Relaxed structures: amorphous SiO2/HfO2 with an oxide layer of 75% Ti and 25% B

Each slab has the added oxide between SiO2 below and HfO2 above. Learned potentials melted, quenched and relaxed it. DFT then relaxed only its middle, for up to 12 steps.

A slab (B2Hf24O111Si24Ti6), relaxed in r2SCAN:
167
Lattice="10.5 0 0 0 10.5 0 0 0 29" pbc="T T F"
O 7.79 6.24 5.323
O 10.41 6.859 5.314
O 4.939 6.402 5.375
O 6.233 4.165 5.548
O 9.533 4.225 5.654
O 2.525 7.428 5.698
O 0.733 9.463 5.685
O 2.498 0.951 5.863
O 7.831 2.153 5.945
Si 6.339 5.727 5.878
Si 9.263 5.832 5.906
O 10.414 1.648 5.97
Si 0.988 7.881 6.034
O 5.089 1.95 6.107
Si 1.001 0.464 6.311
Si 6.422 2.822 6.416
Si 9.294 2.764 6.379
Si 3.802 6.824 6.49
Si 3.625 1.691 6.775
O 2.949 3.075 7.262
O 3.467 5.588 7.524
O 6.349 5.993 7.485
O 9.305 6.053 7.53
O 4.55 7.909 7.455
O 0.857 7.606 7.636
O 0.977 0.293 7.917
O 1.061 4.887 7.873
O 3.947 0.714 8.008
O 9.174 3.035 8.003
O 6.599 3.22 8.003
O 7.126 8.416 7.96
Si 2.572 4.368 8.136
Si 5.906 7.375 8.19
Si 0.24 6.236 8.266
O 9.079 9.995 8.649
O 6.504 0.295 8.753
Si 7.905 3.385 8.98
Si 7.565 9.588 8.979
Si 4.97 0.548 9.222
Si 0.053 10.419 9.17
O 2.679 3.924 9.702
O 8.068 4.821 9.783
O 0.309 6.417 9.844
O 5.66 7.178 9.773
O 10.372 1.218 10.103
O 0.79 9.29 10.062
O 4.452 9.779 10.074
O 4.898 1.85 10.18
O 7.766 2.365 10.232
O 7.431 9.015 10.502
Si 6.432 7.834 11.046
Si 2.336 3.734 11.292
Si 8.177 5.317 11.348
Si 0.535 6.21 11.436
Si 1.161 9.132 11.639
Si 0.084 1.444 11.685
O 1.185 2.648 11.737
O 1.79 5.211 11.741
O 7.323 6.643 11.668
Si 4.205 9.559 11.665
Si 4.774 1.949 11.796
Si 7.732 2.518 11.845
O 9.68 5.479 11.891
O 2.741 8.968 11.904
O 3.717 3.193 12.027
O 0.586 7.685 12.113
O 5.369 8.493 12.091
O 0.598 0.019 12.329
O 9.13 1.835 12.348
O 7.645 4.094 12.289
O 4.223 0.529 12.368
O 6.298 1.999 12.402
O 5.436 4.738 13.983
O 2.703 6.08 14.416
O 8.029 6.225 14.636
Ti 7.184 4.679 14.671
Ti 3.839 4.814 14.845
O 8.579 3.356 14.895
O 2.769 3.253 15.025
O 10.269 1.705 15.249
B 9.755 3.019 15.42
O 9.345 9.264 15.398
O 4.46 9.829 15.417
O 2.373 8.739 15.537
B 3.082 9.883 15.474
O 2.437 0.613 15.565
Ti 8.907 0.381 15.931
Ti 1.692 2.213 15.937
O 0.17 6.757 15.945
O 7.132 0.446 16.059
Hf 8.776 7.429 16.065
O 0.16 3.737 16.189
Hf 2.049 6.899 16.172
O 6.626 4.599 16.346
O 6.896 8.235 16.378
O 3.841 5.41 16.595
Ti 5.839 9.648 16.6
O 9.431 0.432 17.686
O 2.083 2.712 17.763
O 8.764 5.627 17.827
O 4.936 0.377 17.962
O 1.683 5.392 18.001
O 9.178 8.193 18.006
O 4.827 8.435 17.971
O 8.748 3.035 18.07
O 1.762 8.05 18.06
O 1.95 0.088 18.227
O 5.261 3.249 18.204
Hf 7.11 4.239 18.203
Hf 10.375 4.404 18.213
Hf 3.483 4.269 18.288
Hf 0.201 9.505 18.499
Ti 3.581 9.77 18.688
O 6.752 5.896 19.287
O 7.119 0.621 19.527
Hf 8.794 1.612 19.545
O 3.716 5.893 19.481
Hf 8.67 7.008 19.52
Hf 1.824 1.662 19.625
Hf 5.435 1.663 19.555
Hf 1.751 6.81 19.62
Hf 5.315 7.298 19.578
O 10.421 5.825 19.749
O 0.189 3.105 19.846
O 0.057 0.511 19.907
O 3.632 0.575 20.029
O 3.355 3.141 20.028
O 7.083 3.106 20.046
O 0.107 8.312 20.101
O 7.062 8.264 20.076
O 3.494 8.409 20.091
O 1.8 1.943 21.695
O 5.297 1.942 21.695
O 8.798 1.942 21.697
O 1.796 7.192 21.697
O 5.299 7.192 21.699
O 8.798 7.192 21.699
O 1.802 4.468 21.889
O 5.298 4.467 21.892
O 8.799 4.465 21.895
O 1.8 9.717 21.891
O 5.301 9.717 21.891
O 8.798 9.716 21.896
Hf 0.05 3.353 22.18
Hf 3.549 3.353 22.18
Hf 7.048 3.354 22.18
Hf 0.049 8.603 22.183
Hf 3.549 8.604 22.18
Hf 7.049 8.603 22.185
Hf 1.8 0.69 23.278
Hf 5.3 0.688 23.279
Hf 8.799 0.688 23.28
Hf 1.801 5.937 23.279
Hf 5.299 5.938 23.281
Hf 8.8 5.938 23.281
O 0.05 1.98 23.649
O 3.549 1.981 23.652
O 7.045 1.98 23.651
O 0.052 4.788 23.704
O 3.55 4.79 23.707
O 7.048 4.791 23.705
O 0.049 7.228 23.653
O 3.545 7.231 23.65
O 7.048 7.23 23.656
O 0.05 10.04 23.706
O 3.55 10.041 23.705
O 7.048 10.041 23.71

A slab (B2Hf24O111Si24Ti6), relaxed in r2SCAN:
167
Lattice="10.5 0 0 0 10.5 0 0 0 29" pbc="T T F"
O 7.074 5.351 5.318
O 8.519 3.264 5.389
O 4.987 6.878 5.478
O 9.658 9.838 5.51
O 0.181 1.954 5.658
O 0.359 4.674 5.67
O 2.232 6.563 5.748
O 10.15 7.222 5.681
O 5.812 2.971 5.756
O 3.707 4.437 5.793
O 7.643 7.976 5.759
Si 7.146 3.866 5.987
Si 6.57 6.749 5.969
Si 9.993 3.36 6.081
Si 3.713 6.039 6.141
Si 0.732 6.16 6.25
Si 9.18 8.419 6.186
Si 0.029 0.477 6.309
O 3.584 1.677 6.401
Si 4.358 3.107 6.49
O 1.559 10.446 6.518
Si 2.772 0.63 7.36
O 7.267 3.893 7.611
O 6.54 6.491 7.557
O 9.819 3.483 7.692
O 3.912 6.239 7.745
O 9.779 0.637 7.754
O 9.44 8.628 7.805
O 0.684 6.24 7.88
O 3.672 9.899 7.961
O 4.418 3.445 8.06
O 2.139 1.494 8.588
Si 8.556 4.02 8.566
Si 5.299 6.483 8.569
Si 9.726 9.904 8.83
O 8.817 5.601 8.889
O 5.294 8.006 9.131
Si 10.293 6.189 9.214
Si 4.272 9.238 9.343
Si 4.518 3.893 9.597
O 5.454 5.25 9.626
O 0.634 10.143 9.678
O 8.476 3.135 9.922
Si 1.444 1.048 9.967
O 10.261 7.601 10.036
O 8.528 9.998 9.95
O 5.01 10.45 10.127
O 5.016 2.548 10.349
O 0.417 5.118 10.255
O 3.14 8.61 10.315
O 3.165 4.293 10.402
O 0.398 2.15 10.47
Si 4.357 1.192 10.938
O 2.724 1.006 10.973
Si 9.465 2.574 11.087
Si 8.604 10.203 11.581
Si 10.453 7.807 11.657
O 8.858 1.279 11.83
O 3.638 6.41 11.845
Si 3.048 7.935 11.79
Si 3.097 4.877 11.93
Si 0.136 5.046 11.857
O 1.475 7.906 12.107
O 9.749 9.177 12.106
O 9.729 3.745 12.187
O 9.875 6.416 12.3
O 4.785 1.153 12.485
O 1.587 4.911 12.501
O 7.39 9.84 12.615
O 3.903 3.921 12.951
O 3.83 8.702 12.961
Ti 5.444 0.59 14.032
O 7.195 4.126 14.007
O 1.553 2.624 14.146
O 8.002 7.642 14.142
Si 7.553 9.163 14.148
Ti 3.295 2.853 14.349
O 6.618 1.841 14.55
O 5.967 9.387 14.601
Hf 4.103 7.786 14.741
B 6.722 3.208 14.877
Hf 7.347 5.913 14.926
O 4.001 1.103 15.048
O 0.183 5.246 15.137
O 5.547 6.541 15.084
O 2.563 6.647 15.052
O 8.412 10.108 15.144
Ti 0.257 3.446 15.214
O 9.156 2.52 15.482
O 3.542 3.802 15.786
O 6.295 3.578 16.138
O 3.698 9.088 16.122
Ti 8.578 1.043 16.315
Ti 1.212 6.421 16.251
O 0.838 8.155 16.539
O 8.075 5.547 16.649
O 0.969 3.16 16.777
Ti 3.82 0.209 16.873
O 9.881 0.614 17.582
O 7.429 1.648 17.562
O 4.496 1.816 17.631
Hf 4.35 3.879 17.623
O 2.418 5.696 17.733
O 2.263 0.236 17.819
Hf 7.485 4.041 17.789
O 10.369 5.856 17.795
O 5.712 5.406 17.85
O 5.286 10.029 17.965
Hf 0.477 9.379 18.072
Hf 0.847 4.15 18.504
O 9.237 3.391 18.617
O 9.281 8.511 18.564
B 5.319 8.791 18.551
O 2.828 3.359 18.841
O 6.526 8.264 18.845
O 4.216 8.014 18.921
O 6.005 3.252 19.044
Hf 5.984 1.27 19.218
Hf 9.713 6.832 19.388
O 1.124 8.034 19.422
Hf 2.429 1.483 19.512
Hf 9.532 1.54 19.455
Hf 5.986 6.477 19.474
Hf 2.657 6.77 19.467
O 7.863 5.711 19.741
O 0.731 2.642 19.843
O 0.68 0.204 19.884
O 4.214 0.608 20.041
O 7.777 0.594 19.972
O 4.225 5.562 20.034
O 0.904 5.548 20.051
O 2.523 1.524 21.62
O 6.029 1.521 21.62
O 9.526 1.524 21.623
O 2.523 6.775 21.622
O 6.028 6.772 21.617
O 9.529 6.773 21.617
O 2.527 4.246 21.817
O 6.027 4.244 21.81
O 9.527 4.244 21.819
O 2.526 9.497 21.819
O 6.028 9.493 21.813
O 9.526 9.496 21.814
Hf 0.775 0.111 22.106
Hf 4.277 0.109 22.103
Hf 7.777 0.111 22.104
Hf 0.777 5.361 22.106
Hf 4.277 5.36 22.102
Hf 7.777 5.359 22.1
Hf 2.527 2.773 23.206
Hf 6.027 2.774 23.203
Hf 9.526 2.773 23.21
Hf 2.526 8.024 23.207
Hf 6.027 8.022 23.203
Hf 9.526 8.022 23.203
O 0.776 1.479 23.581
O 4.276 1.477 23.575
O 7.777 1.478 23.58
O 0.777 3.921 23.633
O 4.278 3.919 23.628
O 7.773 3.921 23.63
O 0.774 6.728 23.58
O 4.279 6.726 23.576
O 7.778 6.728 23.573
O 0.774 9.171 23.631
O 4.277 9.168 23.63
O 7.775 9.17 23.631

A slab (B2Hf24O111Si24Ti6), relaxed in r2SCAN:
167
Lattice="10.5 0 0 0 10.5 0 0 0 29" pbc="T T F"
O 1.726 0.815 5.365
O 8.563 4.352 5.418
O 8.873 7.211 5.498
O 9.904 9.843 5.486
O 4.494 1.259 5.564
O 7.326 1.817 5.689
O 9.898 2.016 5.723
O 2.766 3.223 5.746
Si 0.227 0.651 6.027
O 5.592 3.574 5.97
O 6.58 5.995 6.027
Si 2.967 1.622 6.057
Si 8.563 2.838 6.104
Si 8.208 5.837 6.074
Si 5.797 2.002 6.232
O 1.761 5.754 6.251
Si 9.53 8.482 6.314
Si 2.728 4.519 6.7
Si 5.654 4.928 6.835
O 0.451 7.987 6.868
O 4.114 5.325 6.961
Si 1.43 6.865 7.402
O 8.553 8.902 7.527
O 0.432 0.506 7.643
O 8.64 5.703 7.645
O 2.876 1.287 7.651
O 8.455 3.114 7.718
O 5.712 1.647 7.802
O 2.737 7.598 8.032
O 2.188 3.916 8.115
O 6.353 4.644 8.282
Si 7.969 4.474 8.492
Si 1.719 0.686 8.626
O 0.811 6.047 8.654
O 6.681 10.021 8.945
Si 8.082 9.222 9.024
Si 6.455 1.113 9.178
Si 1.862 4.951 9.33
O 2.417 9.922 9.31
O 8.003 1.586 9.406
Si 2.856 8.374 9.495
O 7.85 7.755 9.614
O 0.659 1.398 9.742
O 3.314 5.456 9.836
O 4.401 8.116 9.929
O 9.248 10.012 9.916
Si 9.51 1.139 9.999
O 8.557 4.338 9.982
O 5.571 1.486 10.529
O 1.21 4.207 10.587
O 6.257 5.962 10.723
Ti 4.501 6.478 10.752
O 2.014 7.814 10.788
Si 7.344 7.109 10.98
O 9.353 2.062 11.34
Si 8.759 3.591 11.416
O 8.67 6.612 11.74
O 6.596 8.251 11.842
Si 5.083 1.372 12.112
Si 0.948 4.021 12.149
O 3.479 1.103 12.221
O 7.391 3.715 12.189
O 0.971 0.136 12.407
O 9.882 4.296 12.354
O 3.904 6.548 12.422
O 5.781 0.052 12.74
Hf 2.175 7.418 12.748
O 10.455 7.864 12.685
O 1.48 2.664 12.76
B 9.313 7.032 12.844
O 8.354 9.935 12.796
Si 2.077 1.19 13.024
Si 6.843 9.374 12.967
O 5.385 2.637 13.101
O 1.649 5.18 13.092
Ti 10.115 9.678 13.102
Si 6.619 3.609 13.602
O 3.026 8.889 13.647
O 8.858 6.798 14.079
O 6.283 5.073 14.193
O 6.513 8.655 14.379
O 2.075 1.007 14.65
O 7.595 2.877 14.714
Si 1.502 5.202 14.773
O 10.3 9.901 14.845
O 1.257 6.834 14.851
Hf 4.406 9.015 15.055
O 0.087 4.625 15.344
Hf 6.721 6.674 15.326
O 5.112 0.41 15.473
O 2.799 4.689 15.507
O 4.848 7.145 15.457
Ti 0.729 0.609 15.869
Hf 9.871 6.562 15.891
O 8.259 5.328 16.206
O 10.11 1.946 16.29
Hf 8.658 3.38 16.274
O 8.455 7.92 16.289
O 4.624 2.952 16.504
O 3.284 9.074 16.663
Ti 5.539 1.439 16.799
Ti 3.4 4.163 17.19
O 0.959 10.091 17.369
O 7.145 2.614 17.462
O 0.706 6.725 17.544
O 6.404 6.779 17.57
O 6.359 9.812 17.645
O 2.03 3.175 17.731
O 3.513 6.11 17.859
Hf 2.514 7.828 17.91
Hf 7.756 8.326 18.088
O 9.791 4.443 18.424
O 4.876 1.283 18.611
O 4.595 4.266 18.816
O 8.817 10.023 18.848
Hf 5.255 6.299 19.099
O 9.133 7.234 19.086
B 8.476 0.822 19.225
O 9.559 1.636 19.203
Hf 0.653 3.071 19.169
Hf 6.101 3.079 19.218
Ti 10.449 6.04 19.15
O 4.123 8.199 19.18
Hf 5.267 9.838 19.265
Hf 0.395 10.182 19.254
O 1.446 8.451 19.6
O 1.564 1.225 19.736
O 7.225 1.157 19.723
O 6.832 4.842 19.742
O 1.407 4.837 19.793
O 6.602 8.275 19.788
O 0.337 3.011 21.362
O 5.587 3.012 21.368
O 0.335 6.513 21.363
O 5.585 6.514 21.368
O 0.335 10.011 21.363
O 5.584 10.012 21.369
O 2.866 3.012 21.561
O 8.114 3.013 21.565
O 2.864 6.512 21.562
O 8.112 6.515 21.566
O 2.863 10.013 21.562
O 8.112 10.013 21.566
Hf 1.752 1.263 21.846
Hf 1.753 4.761 21.847
Hf 1.751 8.262 21.847
Hf 7.001 1.264 21.854
Hf 7.003 4.763 21.852
Hf 6.999 8.264 21.855
Hf 9.59 3.012 22.95
Hf 9.588 6.513 22.95
Hf 9.588 10.012 22.95
Hf 4.338 3.011 22.952
Hf 4.335 6.511 22.952
Hf 4.335 10.012 22.953
O 0.383 1.263 23.317
O 5.632 1.262 23.325
O 0.384 4.76 23.317
O 5.632 4.762 23.322
O 0.383 8.263 23.32
O 5.631 8.262 23.327
O 3.19 1.263 23.375
O 8.443 1.264 23.378
O 3.192 4.762 23.376
O 8.444 4.765 23.377
O 3.19 8.262 23.374
O 8.443 8.264 23.379

A slab (B2Hf24O111Si24Ti6), relaxed in r2SCAN:
167
Lattice="10.5 0 0 0 10.5 0 0 0 29" pbc="T T F"
O 0.976 9.902 5.348
O 9.453 1.031 5.356
O 2.692 1.472 5.368
O 3.424 9.337 5.541
O 3.265 4.152 5.59
O 4.354 6.725 5.614
O 9.105 8.671 5.554
O 8.498 3.562 5.737
Si 9.963 10.041 5.867
O 0.69 3.065 5.986
O 5.934 4.643 6.025
Si 2.359 10.477 5.963
Si 2.338 2.895 6.118
O 8.193 6.123 6.081
Si 9.647 2.476 6.15
Si 4.397 5.188 6.229
Si 4.208 8.184 6.361
Si 7.524 4.675 6.465
O 5.645 8.907 6.639
Si 8.807 7.499 6.687
O 9.979 10.101 7.489
O 2.252 0.192 7.595
O 10.143 7.243 7.551
O 9.347 2.107 7.713
O 2.799 2.696 7.675
O 3.351 7.867 7.714
O 7.481 0.161 7.841
O 3.961 5.355 7.797
O 7.769 8.031 7.794
Si 6.704 9.219 7.824
O 7.533 4.379 8.052
Si 9.003 0.622 8.271
Si 2.952 1.328 8.539
Si 3.072 6.487 8.549
O 1.5 6.109 8.682
O 4.458 0.77 8.803
Si 0.379 7.31 8.959
O 5.884 9.05 9.201
O 1.018 8.754 9.405
O 7.73 1.947 9.519
Si 7.595 3.495 9.451
O 9.805 0.337 9.726
O 1.937 1.039 9.796
Si 5.027 10.209 9.894
Si 0.812 10.318 10.003
O 3.634 6.77 10.06
O 9.826 6.885 10.146
O 6.188 4.021 10.21
O 8.916 4.095 10.369
O 3.81 9.441 10.643
O 6.008 0.46 10.895
O 1.11 3.718 11.165
Si 3.759 7.916 11.188
O 3.736 3.861 11.538
Si 10.032 3.985 11.487
Si 5.379 3.951 11.59
O 0.979 10.078 11.611
Si 9.369 6.876 11.684
O 7.776 6.99 11.967
O 5.145 7.682 12
O 2.435 7.856 12.15
Si 6.371 1.146 12.262
Si 2.317 3.622 12.299
O 9.915 5.45 12.345
O 5.844 2.66 12.447
O 5.814 5.215 12.502
O 10.213 7.985 12.503
Si 1.159 8.775 12.518
Si 6.291 6.739 12.624
O 7.925 1.216 12.76
O 9.846 3.096 12.851
O 2.271 2.351 13.323
O 5.544 0.282 13.364
O 1.928 4.85 13.355
Ti 8.772 2.163 14.023
O 1.176 9.278 14.065
Ti 0.344 4.838 14.228
O 6.346 7.052 14.229
O 8.316 9.271 14.351
O 10.03 1.038 14.729
Ti 10.031 9.716 14.739
O 8.486 3.96 14.845
Hf 5.201 0.892 15.123
O 0.46 6.293 15.207
O 3.379 7.597 15.239
O 7.159 1.642 15.343
Hf 2.167 2.125 15.322
O 4.224 2.636 15.293
O 0.589 3.507 15.484
B 3.688 6.39 15.471
Hf 7.187 8.234 15.496
O 3.196 0.312 15.647
O 4.1 5.285 15.856
O 5.54 9.489 15.889
O 8.5 6.671 16.032
Ti 8.111 4.909 16.295
O 10.058 9.091 16.431
Hf 3.655 9.125 16.598
B 7.15 1.751 16.722
O 2.538 3.244 17.003
O 6.428 4.828 17.125
Hf 10.466 6.734 17.141
O 0.845 1.339 17.201
Hf 4.493 3.56 17.164
O 5.832 1.656 17.252
O 9.516 4.817 17.444
O 8.231 1.909 17.451
O 6.981 8.041 17.584
O 1.825 8.637 17.567
Hf 0.579 3.373 17.829
O 1.369 5.42 17.866
O 4.259 7.714 18.047
Hf 0.364 10.135 18.059
Hf 5.78 6.452 18.253
O 4.014 10.179 18.531
O 4.224 5.174 18.607
O 9.714 7.79 18.669
O 4.15 2.703 18.912
O 9.141 10.378 19.039
O 9.777 2.729 19.304
Hf 8.007 8.6 19.292
Hf 5.192 1.202 19.358
Ti 8.405 1.699 19.409
Ti 2.541 5.085 19.368
Hf 2.883 8.613 19.386
O 1.628 3.54 19.634
O 6.793 2.606 19.7
O 2.008 6.799 19.849
O 6.816 6.868 19.817
O 1.487 10.01 19.755
O 6.712 10.231 19.785
O 8.167 1.45 21.436
O 2.917 1.45 21.434
O 2.916 4.944 21.432
O 8.166 4.946 21.437
O 2.915 8.449 21.429
O 8.164 8.448 21.434
O 5.638 1.445 21.623
O 0.388 1.453 21.63
O 0.387 4.948 21.628
O 5.638 4.942 21.628
O 0.387 8.449 21.63
O 5.637 8.444 21.626
Hf 1.506 3.201 21.918
Hf 6.756 3.194 21.917
Hf 1.501 6.698 21.913
Hf 6.752 6.694 21.917
Hf 1.503 10.2 21.916
Hf 6.754 10.195 21.916
Hf 4.17 1.444 23.017
Hf 9.419 1.449 23.021
Hf 4.167 4.942 23.018
Hf 9.418 4.947 23.021
Hf 4.165 8.443 23.015
Hf 9.415 8.447 23.02
O 0.067 3.2 23.446
O 2.875 3.198 23.393
O 5.317 3.191 23.442
O 8.124 3.198 23.393
O 0.063 6.697 23.442
O 2.871 6.699 23.385
O 5.312 6.692 23.441
O 8.121 6.701 23.392
O 0.064 10.2 23.441
O 2.873 10.195 23.389
O 5.314 10.194 23.439
O 8.122 10.198 23.392

A slab (B2Hf24O111Si24Ti6), relaxed in r2SCAN:
167
Lattice="10.5 0 0 0 10.5 0 0 0 29" pbc="T T F"
O 9.097 1.572 5.354
O 8.231 4.339 5.442
O 7.171 6.848 5.444
O 8.261 9.441 5.499
O 0.413 10.182 5.743
Si 9.341 0.075 6.005
Si 8.939 3.014 6.146
O 5.529 4.785 6.114
Si 7.1 5.345 6.124
Si 7.196 8.347 6.132
O 5.653 8.899 6.149
O 3.192 10.084 6.095
O 5.599 0.946 6.328
O 2.897 3.779 6.567
O 10.487 3.394 6.657
Si 4.717 10.113 6.715
Si 1.708 10.411 6.727
O 1.726 1.472 7.165
O 7.702 2.66 7.169
Si 1.526 3.075 7.231
Si 4.393 4.19 7.173
Si 6.295 1.896 7.466
O 9.164 0.213 7.622
O 7.541 5.536 7.684
O 7.702 8.119 7.661
O 5.116 2.912 7.868
O 1.435 9.415 7.983
O 4.487 10.1 8.324
O 4.138 5.215 8.405
Si 7.386 6.855 8.628
O 6.744 0.899 8.658
O 1.603 3.578 8.764
Si 8.28 0.438 8.943
O 5.848 6.997 9.127
Si 4.486 6.26 9.559
O 3.12 7.137 9.629
Si 1.378 9.593 9.608
O 8.895 1.729 9.713
Si 4.142 0.059 9.812
O 0.581 0.429 10.032
O 8.28 7.077 9.99
O 8.466 9.676 9.972
O 3.892 1.641 10.07
O 0.958 5.562 10.241
O 0.846 8.189 10.235
Si 1.367 4.005 10.275
O 2.83 9.768 10.263
Si 1.793 6.912 10.558
Si 10.148 1.571 10.705
O 5.33 10.066 10.728
O 0.251 3.047 10.906
Si 8.427 8.38 11.012
O 2.726 3.744 11.131
O 4.663 5.66 11.062
Si 3.462 2.342 11.472
O 7.066 8.662 11.889
Si 6.211 10.01 12.026
O 2.344 6.637 12.075
O 7.063 0.874 12.186
O 9.712 1.102 12.179
O 9.525 8.267 12.213
O 2.434 1.344 12.256
Si 3.914 6.267 12.373
O 4.738 2.522 12.466
O 4.572 7.723 12.608
Si 8.404 1.023 13.105
O 5.181 10.098 13.367
O 4.101 5.311 13.651
Ti 1.795 1.105 13.938
O 8.235 2.362 13.974
Si 4.754 8.575 13.952
O 0.725 10.206 14.001
O 8.433 10.21 14.029
Ti 4.922 1.786 14.133
Hf 9.782 8.772 14.186
O 1.181 2.695 14.461
O 6.151 8.082 14.585
O 8.54 7.027 14.845
B 4.249 4.786 14.912
O 3.482 8.435 14.894
O 3.468 1.132 14.961
O 4.407 3.448 15.109
O 1.618 5.559 15.34
O 6.124 1.759 15.534
O 7.544 4.519 15.573
Ti 7.878 2.731 15.726
O 0.687 8.329 15.754
Si 8.305 5.893 15.944
Hf 0.872 3.869 15.996
O 4.22 5.62 16.013
Ti 7.128 8.354 16.044
Hf 2.417 7.18 16.052
O 9.721 2.492 16.237
O 8.778 9.115 16.257
O 9.713 5.445 16.628
Hf 4.293 2.17 17.041
O 5.741 9.041 17.013
O 2.518 3.284 17.067
O 7.27 6.694 17.068
O 3.698 10.464 17.355
B 5.026 10.123 17.459
O 7.759 2.445 17.643
Hf 10.403 9.002 17.594
O 0.925 0.296 17.692
O 5.385 3.749 17.801
O 1.192 7.147 17.814
O 3.769 7.198 17.757
O 5.774 0.678 17.918
Ti 4.667 5.54 17.968
O 0.342 3.853 18.136
Hf 9.883 1.794 18.227
O 8.991 10.444 18.412
Ti 10.143 5.758 18.499
O 9.299 7.543 18.649
O 3.401 2.009 19.007
Hf 2.392 0.176 19.193
Hf 2.089 3.568 19.205
Hf 7.153 3.597 19.208
O 3.365 5.213 19.178
Hf 7.288 0.485 19.309
O 8.565 5.235 19.273
Hf 7.457 7.181 19.292
Hf 2.47 7.422 19.384
O 6.027 5.675 19.476
O 0.956 8.987 19.623
O 3.493 9.08 19.642
O 0.914 1.913 19.746
O 6.684 8.988 19.669
O 8.646 2.14 19.791
O 0.914 5.582 19.824
O 6.076 2.085 19.891
O 2.065 0.258 21.406
O 7.317 0.266 21.412
O 2.068 3.762 21.407
O 7.318 3.756 21.412
O 2.067 7.26 21.411
O 7.317 7.26 21.411
O 4.79 0.262 21.601
O 10.038 0.26 21.601
O 4.79 3.759 21.605
O 10.04 3.762 21.603
O 4.791 7.26 21.606
O 10.038 7.261 21.605
Hf 0.654 2.011 21.887
Hf 5.907 2.01 21.898
Hf 0.655 5.511 21.893
Hf 5.904 5.509 21.895
Hf 0.655 9.011 21.891
Hf 5.904 9.012 21.893
Hf 3.318 0.259 22.991
Hf 8.57 0.26 22.996
Hf 3.318 3.758 22.994
Hf 8.57 3.759 22.996
Hf 3.319 7.259 22.995
Hf 8.569 7.26 22.995
O 2.024 2.011 23.361
O 4.465 2.008 23.42
O 7.275 2.013 23.375
O 9.718 2.009 23.416
O 2.024 5.511 23.368
O 4.466 5.509 23.419
O 7.275 5.512 23.368
O 9.716 5.51 23.419
O 2.024 9.014 23.366
O 4.465 9.01 23.417
O 7.274 9.014 23.366
O 9.716 9.011 23.419
